Relaxed structures from a DFT study of a vacancy of Ti in TiN (Fm-3m)

They can include metastable forms and reference structures, such as a clean host or a free molecule. Learned potentials proposed many of the starting structures, and made any amorphous part.

A periodic cell (N64Ti63), relaxed in PBEsol:
127
Lattice="0 8.4076 8.4076 8.4076 0 8.4076 8.4076 8.4076 0" pbc="T T T"
Ti 2.051 2.053 0.001
Ti 6.36 6.357 0.001
Ti 2.053 0.003 2.049
Ti 0.002 2.051 2.05
Ti 8.41 6.359 2.05
N 2.101 2.101 2.099
N 4.205 4.205 2.097
N 6.309 6.309 2.099
N 8.409 8.409 2.148
Ti 4.206 0 4.205
Ti 2.099 2.101 4.201
N 4.205 2.099 4.203
Ti 0.001 4.207 4.205
N 2.099 4.205 4.203
Ti 4.206 4.207 4.205
N 6.312 4.205 4.203
Ti 8.409 4.207 4.205
N 4.205 6.311 4.203
Ti 6.311 6.309 4.201
N 8.409 6.311 4.193
Ti 10.507 6.31 4.201
Ti 4.206 8.408 4.205
N 6.311 8.409 4.194
Ti 8.408 8.407 4.25
N 10.507 8.409 4.194
Ti 6.312 10.509 4.201
N 8.409 10.507 4.193
N 6.309 2.101 6.307
N 4.205 4.205 6.309
Ti 6.309 4.203 6.308
N 8.409 4.196 6.309
Ti 10.51 4.203 6.308
N 2.101 6.309 6.307
Ti 4.204 6.311 6.308
N 6.306 6.306 6.304
Ti 8.41 6.308 6.305
N 10.512 6.306 6.304
Ti 12.613 6.311 6.308
N 4.195 8.409 6.309
Ti 6.306 8.411 6.306
N 8.409 8.409 6.322
Ti 10.512 8.411 6.306
N 12.623 8.409 6.309
Ti 4.204 10.507 6.308
N 6.306 10.512 6.304
Ti 8.41 10.51 6.306
N 10.512 10.512 6.304
Ti 12.613 10.507 6.308
Ti 6.309 12.612 6.308
N 8.409 12.623 6.309
Ti 10.51 12.612 6.308
Ti 6.357 0.003 6.357
Ti 0.002 6.359 6.356
Ti 2.053 8.411 6.357
Ti 6.36 2.053 8.408
N 8.409 2.15 8.407
Ti 4.206 4.207 8.405
N 6.311 4.195 8.407
N 10.507 4.195 8.407
Ti 12.614 4.207 8.405
Ti 8.408 4.252 8.405
N 4.196 6.311 8.407
Ti 6.309 6.306 8.408
N 8.409 6.325 8.407
Ti 10.509 6.307 8.409
N 12.623 6.311 8.407
Ti 2.051 6.357 8.408
N 2.15 8.409 8.407
Ti 4.251 8.407 8.405
N 6.325 8.409 8.407
Ti 8.409 8.408 8.405
N 10.494 8.409 8.407
Ti 12.568 8.407 8.405
N 14.669 8.409 8.407
N 4.196 10.507 8.407
Ti 6.309 10.512 8.408
N 8.409 10.493 8.407
Ti 10.509 10.512 8.409
N 12.622 10.507 8.407
N 6.311 12.623 8.407
Ti 8.408 12.569 8.405
N 10.507 12.623 8.407
N 8.409 14.67 8.407
Ti 6.309 4.203 10.506
N 8.409 4.196 10.505
Ti 10.509 4.203 10.506
Ti 4.204 6.311 10.506
N 6.306 6.306 10.51
Ti 8.41 6.308 10.509
N 10.512 6.306 10.51
Ti 12.613 6.311 10.506
N 4.196 8.409 10.505
Ti 6.307 8.411 10.508
N 8.409 8.409 10.491
Ti 10.512 8.411 10.508
N 12.623 8.409 10.505
Ti 14.765 8.411 10.457
Ti 4.204 10.507 10.506
N 6.306 10.512 10.51
Ti 8.41 10.51 10.509
N 10.512 10.512 10.51
Ti 12.613 10.507 10.506
N 14.717 10.509 10.507
Ti 6.309 12.612 10.506
N 8.409 12.623 10.505
Ti 10.509 12.612 10.506
N 12.613 12.613 10.504
N 10.509 14.717 10.507
Ti 6.311 6.309 12.609
N 8.409 6.311 12.621
Ti 10.507 6.31 12.609
N 6.311 8.409 12.62
Ti 8.408 8.407 12.566
N 10.507 8.409 12.62
Ti 6.311 10.508 12.609
N 8.409 10.507 12.621
Ti 10.507 10.508 12.609
N 12.613 10.506 12.611
N 10.507 12.613 12.611
Ti 12.613 12.614 12.612
N 14.719 12.613 12.611
N 12.613 14.719 12.611
N 8.409 8.409 14.667
N 10.509 10.509 14.715
N 12.613 12.613 14.717
N 14.717 14.717 14.715
Ti 8.41 10.459 14.764
